Relaxed point defects in Mg2Ti3O8 (P63mc)

Each is one defect in a periodic cell, named by the atoms that it adds and removes. Nearby atoms may have rearranged, and its site needn't be the most stable one. Unless it was free, the lattice is the bulk crystal's, which may come from another functional.

One interstitial Na atom (Mg12NaO48Ti18, charge -1), loosely relaxed in r2SCAN:
79
Lattice="-8.8731 -5.1229 0 0 -10.2458 0 -5.9154 0 9.3406" pbc="T T T"
Mg -8.87 -11.953 0.006
Mg -5.912 -6.833 0.108
O -7.207 -12.882 0.442
O -8.912 -10.046 0.449
O -4.266 -7.819 0.439
O -2.958 -10.15 0.475
O -7.596 -7.76 0.457
O -1.639 -7.806 0.457
O -5.897 -4.911 0.453
O -4.531 -2.598 0.483
O -1.404 -2.618 0.47
O -5.93 -10.238 0.617
O -8.891 -5.121 0.62
O -2.981 -5.12 0.619
Ti -5.936 -11.905 1.643
Ti -7.38 -9.408 1.596
Ti -4.488 -9.392 1.639
Ti -1.42 -9.394 1.647
Ti -8.834 -6.78 1.64
Ti -2.95 -6.817 1.586
Ti -7.404 -4.274 1.586
Ti -1.504 -4.316 1.632
Ti -4.411 -4.328 1.653
Na -2.956 -1.71 1.705
O -8.85 -13.673 2.532
O -10.381 -11.114 2.545
O -7.398 -11.07 2.529
O -5.94 -8.535 2.531
O -4.429 -6.004 2.532
O -7.383 -5.956 2.554
O -4.531 -11.042 2.703
O -2.953 -8.56 2.672
O -8.876 -8.532 2.673
O -10.251 -5.919 2.687
O -2.961 -3.536 2.685
O -5.89 -3.415 2.673
Mg -8.875 -11.95 3.609
Mg -5.918 -6.83 3.701
Mg -2.967 -1.693 4.004
Mg -2.991 -8.571 4.66
Mg -8.89 -8.487 4.66
Mg -5.87 -3.422 4.664
O -10.203 -12.732 5.026
O -7.534 -12.713 5.015
O -8.877 -10.408 5.022
O -4.608 -7.6 5.14
O -7.236 -7.575 5.151
O -5.895 -5.312 5.152
O -11.864 -10.197 5.271
O -5.84 -10.236 5.278
O -10.503 -7.58 5.261
O -11.831 -5.295 5.276
O -8.884 -5.184 5.273
O -4.277 -2.478 5.273
Ti -10.41 -11.08 6.132
Ti -7.356 -11.052 6.128
Ti -8.862 -3.47 6.13
Ti -5.93 -8.568 6.298
Ti -4.405 -5.967 6.302
Ti -7.422 -5.947 6.311
Ti -11.835 -8.594 6.425
Ti -10.307 -5.942 6.427
Ti -4.494 -0.823 6.443
O -8.875 -11.951 7.1
O -11.79 -11.946 7.16
O -10.353 -9.479 7.224
O -7.41 -9.429 7.169
O -10.271 -4.221 7.239
O -7.417 -4.232 7.157
O -5.993 -1.662 7.232
O -13.374 -14.51 7.311
O -13.278 -9.442 7.319
O -8.839 -6.773 7.311
O -5.921 -6.822 7.358
O -11.833 -6.825 7.454
Mg -11.796 -13.627 8.352
Mg -8.864 -8.585 8.351
Mg -5.96 -3.4 8.353
Mg -8.875 -11.952 8.921

One interstitial Na atom (Mg12NaO48Ti18, atomic moments summing to 0.9 μB), relaxed in r2SCAN:
79
Lattice="-8.8731 -5.1229 0 0 -10.2458 0 -5.9154 0 9.3406" pbc="T T T"
Mg -8.87 -11.953 0.015
Mg -5.913 -6.834 0.129
O -7.206 -12.883 0.449
O -4.263 -7.819 0.446
O -2.956 -10.148 0.48
O -8.911 -10.043 0.456
O -7.6 -7.764 0.456
O -1.64 -7.809 0.459
O -5.892 -4.908 0.456
O -4.529 -2.601 0.482
O -1.401 -2.62 0.476
O -5.923 -10.242 0.612
O -8.887 -5.124 0.617
O -2.975 -5.117 0.614
Ti -5.928 -11.907 1.64
Ti -7.37 -9.408 1.593
Ti -4.49 -9.397 1.639
Ti -1.419 -9.398 1.65
Ti -8.835 -6.779 1.643
Ti -2.949 -6.813 1.579
Ti -7.407 -4.275 1.58
Ti -1.509 -4.316 1.633
Ti -4.406 -4.326 1.657
Na -2.954 -1.711 1.709
O -8.849 -13.674 2.527
O -10.378 -11.114 2.533
O -7.395 -11.07 2.523
O -5.94 -8.534 2.528
O -7.38 -5.959 2.539
O -4.429 -6.003 2.527
O -4.533 -11.042 2.7
O -2.956 -8.557 2.667
O -8.88 -8.531 2.666
O -10.247 -5.916 2.687
O -2.963 -3.538 2.688
O -5.893 -3.417 2.671
Mg -8.874 -11.95 3.601
Mg -5.918 -6.83 3.698
Mg -2.967 -1.695 4.01
Mg -2.992 -8.572 4.659
Mg -8.891 -8.485 4.657
Mg -5.867 -3.423 4.663
O -10.202 -12.729 5.023
O -7.535 -12.711 5.02
O -8.88 -10.409 5.022
O -7.236 -7.571 5.155
O -4.613 -7.601 5.151
O -5.893 -5.314 5.155
O -11.872 -10.194 5.277
O -5.848 -10.232 5.281
O -10.505 -7.58 5.275
O -11.837 -5.296 5.284
O -8.892 -5.182 5.279
O -4.278 -2.476 5.283
Ti -10.408 -11.079 6.128
Ti -7.359 -11.056 6.124
Ti -8.864 -3.465 6.124
Ti -5.927 -8.566 6.303
Ti -4.407 -5.967 6.304
Ti -7.421 -5.949 6.309
Ti -11.831 -8.589 6.434
Ti -10.313 -5.944 6.436
Ti -4.49 -0.825 6.447
O -11.789 -11.947 7.147
O -8.874 -11.949 7.1
O -7.413 -9.425 7.148
O -7.418 -4.232 7.146
O -10.354 -9.48 7.22
O -10.272 -4.219 7.225
O -5.995 -1.658 7.226
O -13.379 -14.511 7.31
O -13.278 -9.445 7.306
O -8.839 -6.769 7.306
O -5.916 -6.826 7.36
O -11.831 -6.827 7.463
Mg -11.794 -13.624 8.356
Mg -8.863 -8.588 8.354
Mg -5.966 -3.399 8.355
Mg -8.874 -11.955 8.925

One interstitial Na atom (Mg32NaO128Ti48, charge +1), relaxed in r2SCAN:
209
Lattice="0 -10.2458 -9.3406 0 -10.2458 9.3406 -11.8308 0 -9.3406" pbc="T T T"
O -10.354 -11.073 -16.25
O -11.817 -8.541 -16.247
Na -10.522 -9.481 -14.775
Mg -11.824 -13.656 -14.01
O -11.827 -15.552 -13.539
O -10.201 -12.678 -13.508
O -8.916 -10.419 -13.515
O -10.528 -7.628 -13.515
O -11.827 -5.325 -13.544
O -5.905 -10.246 -13.396
Mg -8.823 -8.506 -12.916
Ti -8.872 -13.714 -12.37
Ti -7.349 -11.098 -12.432
Ti -5.878 -8.552 -12.411
Ti -10.326 -5.939 -12.434
Ti -10.388 -11.142 -12.276
O -10.323 -14.528 -11.457
O -5.933 -11.91 -11.455
O -10.301 -9.361 -11.474
O -7.449 -9.35 -11.539
O -8.865 -6.898 -11.541
O -10.326 -4.307 -11.457
O -4.469 -9.403 -11.447
O -8.867 -11.96 -11.306
Mg -5.912 -13.654 -10.323
Mg -8.865 -8.531 -10.189
Mg -2.956 -11.951 -9.324
Mg -8.867 -11.948 -9.299
Mg -5.922 -6.827 -9.325
O -10.189 -17.998 -8.99
O -5.915 -15.174 -8.864
O -10.52 -12.899 -8.857
O -7.223 -12.901 -8.861
O -4.602 -12.9 -8.861
O -2.971 -10.051 -8.87
O -4.28 -7.777 -8.861
O -5.918 -4.93 -8.858
O -10.519 -2.678 -8.888
O -0.055 -10.27 -8.828
O -8.87 -10.055 -8.822
O -10.19 -7.776 -8.824
O -7.554 -7.774 -8.823
O -8.87 -15.366 -8.726
O -11.825 -10.238 -8.709
O -5.923 -10.243 -8.714
O -8.87 -5.131 -8.717
Ti -10.368 -19.653 -8.097
Ti -8.859 -17.063 -7.657
Ti -10.312 -14.538 -7.733
Ti -7.435 -14.531 -7.738
Ti -4.407 -14.53 -7.71
Ti -5.906 -11.918 -7.708
Ti 0 -11.918 -7.722
Ti -10.39 -9.413 -7.67
Ti -7.351 -9.412 -7.667
Ti -4.463 -9.414 -7.725
Ti -1.446 -9.384 -7.727
Ti -8.874 -6.783 -7.668
Ti -2.97 -6.779 -7.73
Ti -10.318 -4.282 -7.73
Ti -7.423 -4.283 -7.712
O -8.945 -18.821 -6.808
O -10.34 -16.221 -6.808
O -7.43 -16.213 -6.782
O -4.418 -16.204 -6.78
O -8.874 -13.692 -6.792
O -2.957 -13.682 -6.783
O -10.382 -11.091 -6.766
O -7.361 -11.094 -6.768
O -4.45 -11.085 -6.787
O -1.422 -11.061 -6.78
O -5.902 -8.571 -6.767
O -4.414 -5.955 -6.791
O -10.331 -5.95 -6.773
O -7.418 -5.949 -6.766
O -8.877 -3.436 -6.794
O -5.915 -13.66 -6.659
O -2.945 -8.534 -6.667
O -11.828 -3.395 -6.664
O -5.92 -3.404 -6.661
O -8.872 -8.536 -6.627
Mg -5.927 -17.076 -5.657
Mg -8.872 -11.967 -5.655
Mg -2.942 -11.943 -5.656
Mg -5.903 -6.825 -5.665
Mg -0.009 -6.822 -5.678
Mg -8.874 -1.707 -5.68
Mg -5.901 -13.647 -4.671
Mg -2.953 -8.536 -4.671
Mg -5.918 -3.406 -4.672
Mg -8.869 -8.54 -4.636
O -7.198 -17.817 -4.185
O -4.591 -17.831 -4.195
O -5.909 -15.548 -4.193
O -10.185 -12.721 -4.188
O -7.556 -12.72 -4.189
O -4.255 -12.704 -4.189
O -1.627 -12.7 -4.171
O -8.87 -10.447 -4.195
O -2.938 -10.429 -4.171
O -10.516 -7.581 -4.194
O -7.218 -7.58 -4.206
O -4.591 -7.581 -4.2
O -1.296 -7.616 -4.167
O -5.905 -5.305 -4.203
O -4.277 -2.461 -4.184
O -7.568 -2.447 -4.206
O -8.87 -15.36 -4.057
O -2.957 -15.359 -4.056
O -5.9 -10.254 -4.066
O -8.873 -5.102 -4.068
O -2.951 -5.121 -4.057
O -0.023 -10.257 -3.971
Ti -7.385 -16.172 -3.065
Ti -1.502 -16.201 -3.054
Ti -7.357 -11.083 -3.057
Ti -5.897 -8.576 -3.067
Ti -10.321 -5.959 -3.059
Ti -7.414 -5.954 -3.075
Ti -4.383 -16.196 -3.03
Ti -8.877 -13.689 -3.042
Ti -2.955 -13.697 -3.035
Ti -10.382 -11.078 -3.047
Ti -4.472 -11.085 -3.034
Ti -1.467 -11.09 -3.028
Ti -4.409 -5.952 -3.047
Ti -1.527 -5.943 -3.032
Ti -2.962 -3.442 -3.049
Ti -4.461 -0.832 -3.034
Ti -0.062 -8.544 -2.933
O -7.356 -9.4 -2.15
O -8.858 -6.789 -2.151
O -2.952 -17.045 -2.12
O -7.423 -14.535 -2.105
O -4.407 -14.529 -2.11
O -1.501 -14.532 -2.117
O -11.828 -11.928 -2.125
O -5.916 -11.927 -2.119
O -0.01 -11.924 -2.05
O -10.365 -9.399 -2.131
O -4.46 -9.403 -2.121
O -2.957 -6.797 -2.116
O -7.411 -4.274 -2.13
O -4.41 -4.281 -2.121
O -1.5 -4.284 -2.12
O -5.903 -17.069 -1.986
O 0 -17.065 -1.999
O -8.869 -11.961 -1.996
O -2.965 -11.961 -1.972
O -1.462 -9.414 -2.046
O -5.912 -6.826 -2.002
O -0.007 -6.822 -1.965
O -2.96 -1.71 -1.984
Mg -8.801 -8.492 -1.053
Mg -2.964 -18.784 -0.985
Mg -5.913 -13.663 -0.979
Mg -0.008 -13.673 -0.965
Mg -2.978 -8.526 -0.964
Mg -0.001 -3.421 -0.985
Mg -0.03 -17.047 0
Mg -8.866 -11.99 -0.001
Mg -2.959 -11.952 0.027
Mg -5.916 -6.824 0.001
Mg 0 -6.827 0.043
O -8.856 -10.067 0.344
O -1.666 -18.012 0.451
O -0.01 -15.166 0.479
O -7.225 -12.912 0.469
O -4.606 -12.899 0.476
O -1.316 -12.899 0.491
O -2.964 -10.051 0.485
O -7.552 -7.774 0.472
O -4.277 -7.772 0.484
O -1.65 -7.777 0.489
O -0.004 -4.932 0.485
O -1.318 -2.663 0.471
O -2.96 -15.354 0.616
O -5.914 -10.232 0.614
O -2.963 -5.121 0.62
Ti -4.411 -14.521 1.629
Ti -1.514 -14.524 1.641
Ti -5.926 -11.896 1.601
Ti -0.004 -11.917 1.635
Ti -4.472 -9.418 1.611
Ti -1.449 -9.406 1.632
Ti -2.962 -6.791 1.64
Ti -1.518 -4.283 1.622
Ti -7.374 -9.369 1.684
O -7.393 -11.083 2.524
O -1.513 -16.207 2.554
O -2.964 -13.683 2.562
O -4.473 -11.082 2.552
O -1.461 -11.082 2.556
O -5.928 -8.569 2.567
O -0.008 -8.566 2.574
O -1.507 -5.956 2.558
O -0.001 -13.661 2.687
O -2.963 -8.536 2.686
Mg -2.967 -11.945 3.685
Mg -0.004 -6.823 3.683
Mg -0.005 -13.658 4.678
Mg -2.945 -8.539 4.675
O -1.65 -12.708 5.148
O -1.309 -7.582 5.146
O -2.964 -10.435 5.157
O 0 -10.245 5.282
Ti -1.441 -11.079 6.297
Ti 0.001 -8.574 6.293
O -1.452 -9.403 7.219

One interstitial Ag atom (AgMg12O48Ti18, charge +1), loosely relaxed in r2SCAN:
79
Lattice="-8.8731 -5.1229 0 0 -10.2458 0 -5.9154 0 9.3406" pbc="T T T"
Mg -8.893 -11.944 0.049
Mg -5.902 -6.817 0.016
Mg -2.951 -1.73 0.147
O -8.852 -10.022 0.417
O -5.944 -4.91 0.425
O -4.687 -2.618 0.388
O -1.226 -2.608 0.393
O -7.269 -12.897 0.515
O -2.952 -10.051 0.515
O -7.526 -7.758 0.509
O -4.263 -7.781 0.464
O -1.65 -7.785 0.472
O -2.956 -5.119 0.543
O -5.922 -10.21 0.63
O -8.867 -5.085 0.639
Ti -4.456 -4.25 1.407
Ti -1.452 -4.249 1.418
Ti -5.952 -11.883 1.621
Ti -4.463 -9.416 1.635
Ti -1.454 -9.423 1.65
Ti -8.827 -6.759 1.626
Ti -2.958 -6.819 1.555
Ti -7.334 -9.356 1.674
Ti -7.455 -4.227 1.693
O -2.955 -3.15 2.212
O -4.471 -5.963 2.448
O -10.319 -11.081 2.453
O -8.883 -13.674 2.605
O -7.383 -11.061 2.56
O -4.479 -11.067 2.553
O -5.908 -8.554 2.591
O -10.304 -5.944 2.566
O -7.409 -5.937 2.57
O -8.899 -8.537 2.657
O -2.959 -8.495 2.692
O -5.885 -3.408 2.658
Mg -8.9 -11.914 3.734
Mg -5.893 -6.793 3.711
Ag -2.988 -4.66 3.657
Mg -2.951 -1.646 3.681
Mg -11.826 -13.632 4.707
Mg -8.867 -8.534 4.683
Mg -5.919 -3.394 4.684
O -7.219 -7.571 5.141
O -11.816 -5.299 5.139
O -10.207 -12.667 5.24
O -7.574 -12.697 5.163
O -8.908 -10.422 5.226
O -10.527 -7.608 5.174
O -4.577 -7.532 5.2
O -5.883 -5.291 5.197
O -4.253 -2.468 5.158
O -5.932 -10.235 5.269
O -8.868 -5.102 5.29
O -11.804 -10.321 5.553
Ti -7.368 -11.067 6.31
Ti -5.922 -8.578 6.283
Ti -10.318 -5.942 6.298
Ti -7.437 -5.947 6.291
Ti -8.861 -3.452 6.325
Ti -4.479 -0.834 6.26
Ti -11.799 -8.553 6.43
Ti -10.353 -11.131 6.52
Ti -4.451 -5.978 6.461
O -13.344 -14.527 7.196
O -7.352 -9.395 7.236
O -8.872 -6.794 7.22
O -10.331 -4.286 7.235
O -7.418 -4.282 7.241
O -5.899 -1.657 7.21
O -13.284 -9.37 7.291
O -10.369 -9.389 7.344
O -8.833 -11.964 7.439
O -11.855 -11.915 7.382
O -11.828 -6.806 7.366
O -5.944 -6.838 7.396
Mg -11.903 -13.677 8.333
Mg -5.882 -3.358 8.321
Mg -8.839 -8.531 8.36

One interstitial Ag atom (AgMg12O48Ti18, charge +3), loosely relaxed in r2SCAN:
79
Lattice="-8.8731 -5.1229 0 0 -10.2458 0 -5.9154 0 9.3406" pbc="T T T"
O -7.244 -12.871 0.326
O -5.899 -4.961 0.331
O -4.595 -2.648 0.42
O -2.933 -10.072 0.478
O -8.868 -10.021 0.486
O -4.246 -7.803 0.473
O -1.594 -7.797 0.507
O -7.552 -7.732 0.526
O -8.92 -5.159 0.521
O -1.318 -2.622 0.496
O -5.91 -10.198 0.607
O -2.909 -5.132 0.605
Ti -7.4 -4.274 1.146
Ti -5.856 -11.926 1.648
Ti -7.359 -9.436 1.635
Ti -4.514 -9.383 1.642
Ti -1.524 -9.438 1.566
Ti -8.948 -6.841 1.605
Ti -2.982 -6.782 1.605
Ti -4.39 -4.237 1.643
Ti -1.513 -4.343 1.658
O -8.778 -13.698 2.519
O -7.368 -11.101 2.517
O -4.446 -11.083 2.538
O -4.424 -5.963 2.502
O -7.379 -5.882 2.532
O -5.896 -3.405 2.467
O -2.953 -3.441 2.545
O -10.378 -11.09 2.58
O -5.909 -8.571 2.59
O -10.275 -5.925 2.602
O -8.872 -8.521 2.686
O -2.939 -8.547 2.665
Mg -8.86 -11.934 3.65
Mg -5.887 -6.84 3.658
Mg -2.954 -1.707 3.662
Ag -7.566 -4.375 3.832
Mg -2.945 -8.533 4.637
Mg -8.86 -8.533 4.66
O -6.095 -5.248 5.037
O -7.595 -2.685 5.021
O -8.819 -10.459 5.131
O -4.599 -7.547 5.135
O -4.243 -2.435 5.13
O -10.182 -12.73 5.183
O -10.51 -7.59 5.16
O -7.247 -7.573 5.199
O -11.827 -5.303 5.168
O -11.816 -10.264 5.255
O -5.931 -10.215 5.278
O -8.956 -5.194 5.409
Mg -5.858 -3.385 5.731
Ti -10.365 -11.066 6.221
Ti -4.451 -0.836 6.228
Ti -7.377 -10.97 6.34
Ti -11.786 -8.56 6.251
Ti -5.851 -8.567 6.272
Ti -10.37 -5.98 6.338
Ti -4.345 -5.989 6.304
Ti -7.485 -6.068 6.427
Ti -8.937 -3.455 6.431
O -4.522 -4.246 7.087
O -5.953 -1.791 7.09
O -13.323 -14.515 7.202
O -11.841 -11.869 7.221
O -10.366 -9.416 7.19
O -7.369 -4.256 7.198
O -8.849 -11.952 7.329
O -7.345 -9.418 7.261
O -11.874 -6.868 7.343
O -8.908 -6.825 7.323
O -5.903 -6.807 7.332
O -10.337 -4.299 7.286
Mg -11.78 -13.599 8.285
Mg -8.889 -8.572 8.377
Mg -5.91 -3.395 8.458
Mg -8.883 -11.954 9.335
Mg -11.803 -6.883 9.325
Mg -5.933 -6.773 9.335

One interstitial Ag atom (AgMg12O48Ti18, charge +2, atomic moments summing to 0.9 μB), loosely relaxed in r2SCAN:
79
Lattice="-8.8731 -5.1229 0 0 -10.2458 0 -5.9154 0 9.3406" pbc="T T T"
Mg -2.959 -11.951 0.003
Mg -5.906 -6.871 0.005
Mg -0.018 -6.797 0.011
O -7.232 -12.874 0.34
O -5.9 -4.949 0.341
O -4.592 -2.644 0.446
O -2.944 -10.068 0.474
O -8.879 -10.039 0.481
O -7.558 -7.77 0.495
O -4.266 -7.805 0.464
O -1.637 -7.788 0.463
O -8.918 -5.158 0.517
O -1.318 -2.637 0.489
O -5.908 -10.22 0.61
O -2.926 -5.118 0.603
Ti -7.407 -4.276 1.192
Ti -7.352 -9.432 1.62
Ti -4.492 -9.395 1.619
Ti -1.495 -9.415 1.58
Ti -8.922 -6.828 1.616
Ti -2.979 -6.78 1.581
Ti -1.513 -4.323 1.64
Ti -5.866 -11.933 1.672
Ti -4.4 -4.24 1.661
O -8.842 -13.642 2.437
O -7.373 -11.097 2.523
O -4.427 -5.969 2.5
O -7.373 -5.948 2.468
O -5.912 -3.416 2.506
O -10.389 -11.09 2.556
O -4.449 -11.084 2.552
O -5.911 -8.579 2.569
O -10.281 -5.929 2.591
O -2.956 -3.444 2.559
O -8.874 -8.524 2.682
O -2.941 -8.544 2.66
Mg -8.876 -11.924 3.647
Mg -5.887 -6.852 3.655
Mg -2.947 -1.703 3.678
Ag -7.606 -4.383 3.856
Mg -2.946 -8.535 4.639
Mg -8.864 -8.532 4.662
O -8.856 -10.445 5.122
O -4.605 -7.589 5.13
O -5.953 -5.3 5.114
O -7.571 -2.536 5.102
O -4.235 -2.435 5.141
O -10.168 -12.74 5.164
O -10.502 -7.582 5.174
O -7.249 -7.555 5.18
O -11.816 -5.299 5.181
O -11.815 -10.248 5.254
O -5.91 -10.224 5.271
O -8.945 -5.189 5.405
Mg -5.857 -3.385 5.719
Ti -4.395 -5.964 6.242
Ti -10.394 -11.078 6.258
Ti -7.379 -11.024 6.263
Ti -11.782 -8.562 6.264
Ti -5.868 -8.583 6.299
Ti -4.45 -0.833 6.25
Ti -7.464 -6.069 6.413
Ti -10.361 -5.965 6.363
Ti -8.922 -3.431 6.406
O -13.373 -9.361 7.109
O -5.931 -1.78 7.108
O -13.333 -14.525 7.224
O -11.847 -11.893 7.188
O -10.375 -9.422 7.209
O -7.364 -9.428 7.214
O -7.346 -4.246 7.165
O -8.866 -11.949 7.342
O -8.892 -6.816 7.324
O -5.909 -6.828 7.349
O -10.321 -4.281 7.293
O -11.855 -6.857 7.357
Mg -11.782 -13.59 8.298
Mg -8.879 -8.582 8.365
Mg -5.912 -3.403 8.452

One interstitial Zn atom (Mg12O48Ti18Zn), loosely relaxed in r2SCAN:
79
Lattice="-8.8731 -5.1229 0 0 -10.2458 0 -5.9154 0 9.3406" pbc="T T T"
Mg -5.912 -6.837 0.134
O -7.192 -12.873 0.437
O -8.93 -10.038 0.447
O -4.261 -7.838 0.43
O -2.961 -10.199 0.483
O -7.616 -7.755 0.455
O -1.635 -7.822 0.457
O -5.882 -4.902 0.454
O -4.483 -2.569 0.491
O -1.453 -2.591 0.475
O -5.937 -10.241 0.619
O -8.895 -5.118 0.624
O -2.988 -5.121 0.622
Ti -5.954 -11.912 1.638
Ti -7.368 -9.407 1.601
Ti -4.495 -9.377 1.63
Ti -1.406 -9.373 1.645
Ti -8.816 -6.776 1.634
Ti -2.95 -6.817 1.583
Ti -7.404 -4.275 1.584
Ti -1.497 -4.341 1.622
Ti -4.421 -4.351 1.657
Zn -2.955 -1.718 1.733
O -8.852 -13.68 2.543
O -7.388 -11.073 2.537
O -5.933 -8.535 2.538
O -4.432 -6.003 2.542
O -10.384 -11.107 2.555
O -7.388 -5.962 2.561
O -4.455 -11.085 2.692
O -2.952 -8.566 2.661
O -8.876 -8.531 2.659
O -10.323 -5.962 2.672
O -2.962 -3.458 2.673
O -5.885 -3.419 2.667
Mg -8.875 -11.949 3.601
Mg -5.921 -6.831 3.714
Mg -2.965 -1.688 4.088
Mg -3 -8.58 4.655
Mg -8.895 -8.474 4.651
Mg -5.855 -3.424 4.663
O -10.208 -12.736 4.999
O -7.526 -12.714 4.992
O -8.88 -10.4 4.996
O -4.613 -7.604 5.148
O -7.239 -7.571 5.155
O -5.891 -5.313 5.155
O -11.877 -10.181 5.272
O -5.828 -10.234 5.28
O -10.496 -7.581 5.308
O -11.835 -5.285 5.322
O -8.898 -5.196 5.279
O -4.282 -2.479 5.317
Ti -10.41 -11.08 6.091
Ti -7.357 -11.052 6.091
Ti -8.861 -3.466 6.094
Ti -5.927 -8.566 6.301
Ti -4.405 -5.968 6.305
Ti -7.419 -5.948 6.307
Ti -11.83 -8.595 6.461
Ti -10.308 -5.94 6.469
Ti -4.494 -0.822 6.477
O -8.875 -11.949 7.04
O -11.781 -11.949 7.135
O -7.418 -9.432 7.14
O -7.418 -4.223 7.131
O -10.35 -9.501 7.224
O -10.253 -4.206 7.238
O -6.013 -1.651 7.232
O -13.389 -14.506 7.333
O -13.276 -9.456 7.332
O -8.828 -6.761 7.33
O -5.919 -6.824 7.356
O -11.834 -6.826 7.486
Mg -11.788 -13.617 8.338
Mg -8.861 -8.593 8.331
Mg -5.974 -3.397 8.335
Mg -8.877 -11.947 8.84
Mg -14.782 -11.953 9.334

One interstitial Zn atom (Mg12O48Ti18Zn, charge +1, atomic moments summing to 0.9 μB), loosely relaxed in r2SCAN:
79
Lattice="-8.8731 -5.1229 0 0 -10.2458 0 -5.9154 0 9.3406" pbc="T T T"
Mg -5.912 -6.836 0.142
O -7.191 -12.874 0.446
O -4.258 -7.837 0.441
O -2.957 -10.198 0.487
O -8.926 -10.036 0.454
O -7.617 -7.761 0.457
O -1.637 -7.826 0.461
O -5.878 -4.897 0.459
O -4.485 -2.571 0.493
O -1.451 -2.593 0.482
O -5.928 -10.24 0.623
O -8.888 -5.122 0.628
O -2.977 -5.119 0.628
Ti -5.952 -11.914 1.636
Ti -7.367 -9.408 1.602
Ti -4.49 -9.38 1.631
Ti -1.408 -9.374 1.648
Ti -8.813 -6.783 1.637
Ti -2.952 -6.819 1.583
Ti -7.403 -4.273 1.584
Ti -1.49 -4.338 1.624
Ti -4.421 -4.348 1.66
Zn -2.951 -1.718 1.733
O -8.851 -13.681 2.535
O -10.381 -11.108 2.536
O -7.387 -11.071 2.53
O -5.933 -8.536 2.529
O -7.384 -5.965 2.541
O -4.43 -6.003 2.534
O -4.457 -11.083 2.68
O -2.954 -8.562 2.663
O -8.882 -8.528 2.661
O -10.317 -5.959 2.667
O -2.964 -3.461 2.668
O -5.887 -3.418 2.668
Mg -8.875 -11.949 3.597
Mg -5.921 -6.832 3.716
Mg -2.967 -1.689 4.091
Mg -3 -8.58 4.665
Mg -8.897 -8.473 4.662
Mg -5.854 -3.424 4.67
O -10.206 -12.733 4.997
O -7.529 -12.711 4.995
O -8.884 -10.402 4.997
O -7.239 -7.565 5.158
O -4.619 -7.605 5.157
O -5.891 -5.315 5.156
O -11.885 -10.176 5.273
O -5.832 -10.231 5.278
O -10.502 -7.579 5.318
O -11.841 -5.288 5.33
O -8.905 -5.196 5.275
O -4.281 -2.477 5.324
Ti -10.413 -11.078 6.089
Ti -7.355 -11.055 6.088
Ti -8.86 -3.469 6.089
Ti -5.926 -8.571 6.305
Ti -4.405 -5.965 6.304
Ti -7.423 -5.946 6.303
Ti -11.827 -8.595 6.468
Ti -10.306 -5.936 6.476
Ti -4.497 -0.824 6.481
O -8.874 -11.948 7.035
O -11.783 -11.95 7.126
O -7.422 -9.429 7.125
O -7.418 -4.223 7.125
O -10.351 -9.502 7.224
O -10.253 -4.204 7.23
O -6.017 -1.648 7.231
O -13.394 -14.506 7.335
O -13.276 -9.459 7.324
O -8.828 -6.759 7.33
O -5.916 -6.827 7.352
O -11.831 -6.826 7.49
Mg -11.788 -13.615 8.334
Mg -8.86 -8.594 8.329
Mg -5.977 -3.397 8.332
Mg -8.879 -11.949 8.838
Mg -5.91 -6.831 9.333
